Relaxed structures: AlN/Al0.75Ga0.25N on AlN(0001)

Each layer is strained to the substrate's lattice, and an alloy is one quasirandom cell.

A superlattice of the two layers (Al42Ga6N48), relaxed in r2SCAN:
96
Lattice="6.204 0 0 -3.102 5.3728 0 0 0 30.0509" pbc="T T T"
N -0.001 1.786 0.62
N 3.103 1.79 0.612
N -1.555 4.478 0.621
N 1.553 4.478 0.68
Al 1.552 0.895 1.216
Al 4.652 0.902 1.228
Al -0.007 3.577 1.222
Al 3.107 3.577 1.228
N 1.552 0.895 3.113
N 4.652 0.899 3.12
N -0.003 3.579 3.116
N 3.105 3.578 3.12
Al 0.001 1.79 3.711
Al 3.101 1.79 3.714
Al -1.551 4.477 3.71
Al 1.55 4.476 3.704
N 0.001 1.79 5.604
N 3.101 1.79 5.606
N -1.551 4.478 5.603
N 1.551 4.477 5.6
Al 1.551 0.895 6.197
Al 4.653 0.894 6.195
Al 0 3.582 6.195
Al 3.102 3.582 6.195
N 1.551 0.895 8.09
N 4.654 0.894 8.089
N 0 3.582 8.089
N 3.102 3.582 8.089
Al 0 1.791 8.682
Al 3.102 1.791 8.68
Al -1.551 4.477 8.682
Al 1.551 4.477 8.683
N 0 1.791 10.576
N 3.103 1.791 10.572
N -1.55 4.476 10.576
N 1.551 4.477 10.577
Al 1.552 0.896 11.164
Al 4.652 0.896 11.166
Al 0 3.581 11.171
Al 3.102 3.58 11.166
N 1.553 0.897 13.055
N 4.651 0.896 13.059
N 0.001 3.582 13.067
N 3.102 3.579 13.059
Al 0.001 1.787 13.649
Al -1.554 4.48 13.647
Al 3.101 1.79 13.657
Al 1.554 4.479 13.651
N 0.002 1.749 15.54
N -1.585 4.5 15.536
N 1.585 4.497 15.545
N 3.1 1.789 15.56
Al 1.552 0.894 16.163
Al 4.653 0.898 16.155
Ga -0.003 3.582 16.16
Al 3.105 3.581 16.151
N 3.137 3.566 18.045
N 1.551 0.893 18.074
N 4.654 0.932 18.053
N -0.033 3.565 18.106
Al 0.001 1.786 18.675
Al 3.102 1.794 18.661
Al -1.557 4.478 18.686
Ga 1.559 4.478 18.693
N -0.001 1.829 20.567
N 3.102 1.833 20.556
N -1.554 4.44 20.589
N 1.553 4.441 20.651
Ga 1.553 0.898 21.215
Ga 4.65 0.906 21.231
Al -0.007 3.581 21.22
Al 3.108 3.579 21.223
N -0.003 3.58 23.129
N 3.105 3.577 23.125
N 1.554 0.898 23.174
N 4.65 0.901 23.186
Al 0.002 1.794 23.745
Al -1.553 4.475 23.733
Al 1.553 4.472 23.73
Al 3.1 1.797 23.756
N 0.003 1.753 25.633
N -1.585 4.497 25.625
N 1.585 4.493 25.63
N 3.099 1.792 25.654
Al 4.653 0.898 26.239
Al 3.105 3.58 26.246
Al 1.552 0.895 26.252
Ga -0.003 3.582 26.257
N 4.654 0.935 28.137
N 3.138 3.563 28.141
N 1.551 0.894 28.161
N -0.034 3.562 28.204
Al 0.001 1.782 28.772
Al 3.102 1.79 28.759
Al -1.558 4.482 28.775
Ga 1.559 4.482 28.779
